Relaxed surfaces of Zn2FeCr3O8 (R-3m)

Miller indices refer to the conventional cell with roughly a = 6.0 Å, c = 14.7 Å. A slab's termination, or an adsorbate's site, needn't be the most stable one. Unless it was free, the lattice is the bulk crystal's, which may come from another functional.

A (0001) slab with H added as an adsorbate (12 Cr, 4 Fe, 1 H, 32 O and 8 Zn atoms, net moment 0.8 μB), relaxed in RPBE with the first 39 atoms held:
57
Lattice="5.9948 0 0 0 10.4418 0 0 0 24.0773" pbc="T T F"
Fe 3.06 1.737 6.161
Zn 0.026 10.322 6.936
Zn 2.986 5.297 6.959
O 1.594 0.951 7.12
O 2.977 3.38 7.133
O 4.431 0.922 7.182
O 0.005 3.511 7.345
O 1.358 6.161 7.343
O 4.606 6.15 7.281
O 5.987 8.511 7.261
O 2.999 8.703 7.363
Cr 4.528 2.653 8.322
Cr 5.965 5.248 8.276
Cr 1.472 7.812 8.272
Cr 4.483 7.813 8.317
Cr 2.975 10.394 8.335
Cr 1.44 2.641 8.36
O 2.996 1.742 9.348
O 5.98 6.964 9.396
O 5.978 1.889 9.48
O 1.378 4.277 9.473
O 4.628 4.271 9.473
O 2.977 7.1 9.486
O 1.61 9.5 9.461
O 4.381 9.537 9.461
Zn 0.013 0.011 10.23
Zn 3.013 5.225 10.195
Fe 3.051 8.678 10.742
Fe 0.054 3.521 10.836
Zn 3.01 1.746 11.348
Zn 0.015 6.973 11.382
O 1.383 2.662 12.117
O 4.607 2.698 12.117
O 5.975 5.099 12.092
O 1.63 7.928 12.105
O 4.375 7.921 12.105
O 2.98 10.309 12.097
O 5.993 0.014 12.23
O 2.983 5.235 12.182
Cr 4.44 9.563 13.215
Cr 5.969 1.797 13.251
Cr 1.485 4.379 13.264
Cr 4.468 4.384 13.306
Cr 2.968 6.951 13.306
Cr 1.521 9.548 13.263
O 0.003 3.494 14.208
O 4.364 6.042 14.224
O 3.002 8.689 14.225
O 2.99 3.651 14.298
O 1.597 6.059 14.284
O 1.39 0.805 14.394
O 4.629 0.799 14.446
O 5.988 8.87 14.434
Zn 3.011 1.826 14.642
Zn 5.982 6.943 14.633
Fe 0.044 0.021 15.58
H 0.105 0.023 17.191

A (0001) slab (12 Cr, 4 Fe, 32 O and 8 Zn atoms), relaxed in RPBE with the first 39 atoms held:
56
Lattice="5.9948 0 0 0 10.4418 0 0 0 24.0773" pbc="T T F"
Fe 3.06 1.737 6.161
Zn 0.026 10.322 6.936
Zn 2.986 5.297 6.959
O 1.594 0.951 7.12
O 2.977 3.38 7.133
O 4.431 0.922 7.182
O 0.005 3.511 7.345
O 1.358 6.161 7.343
O 4.606 6.15 7.281
O 5.987 8.511 7.261
O 2.999 8.703 7.363
Cr 4.528 2.653 8.322
Cr 5.965 5.248 8.276
Cr 1.472 7.812 8.272
Cr 4.483 7.813 8.317
Cr 2.975 10.394 8.335
Cr 1.44 2.641 8.36
O 2.996 1.742 9.348
O 5.98 6.964 9.396
O 5.978 1.889 9.48
O 1.378 4.277 9.473
O 4.628 4.271 9.473
O 2.977 7.1 9.486
O 1.61 9.5 9.461
O 4.381 9.537 9.461
Zn 0.013 0.011 10.23
Zn 3.013 5.225 10.195
Fe 3.051 8.678 10.742
Fe 0.054 3.521 10.836
Zn 3.01 1.746 11.348
Zn 0.015 6.973 11.382
O 1.383 2.662 12.117
O 4.607 2.698 12.117
O 5.975 5.099 12.092
O 1.63 7.928 12.105
O 4.375 7.921 12.105
O 2.98 10.309 12.097
O 5.993 0.014 12.23
O 2.983 5.235 12.182
Cr 5.973 1.804 13.244
Cr 4.438 9.558 13.22
Cr 1.485 4.386 13.262
Cr 4.469 4.387 13.306
Cr 2.968 6.95 13.301
Cr 1.529 9.545 13.255
O 0.001 3.497 14.215
O 4.357 6.04 14.232
O 2.999 8.687 14.231
O 2.989 3.688 14.318
O 1.612 6.047 14.298
O 1.432 0.835 14.396
O 5.974 8.819 14.446
O 4.589 0.807 14.46
Zn 3.022 1.875 14.637
Zn 5.986 6.903 14.617
Fe 0.058 0.02 15.421
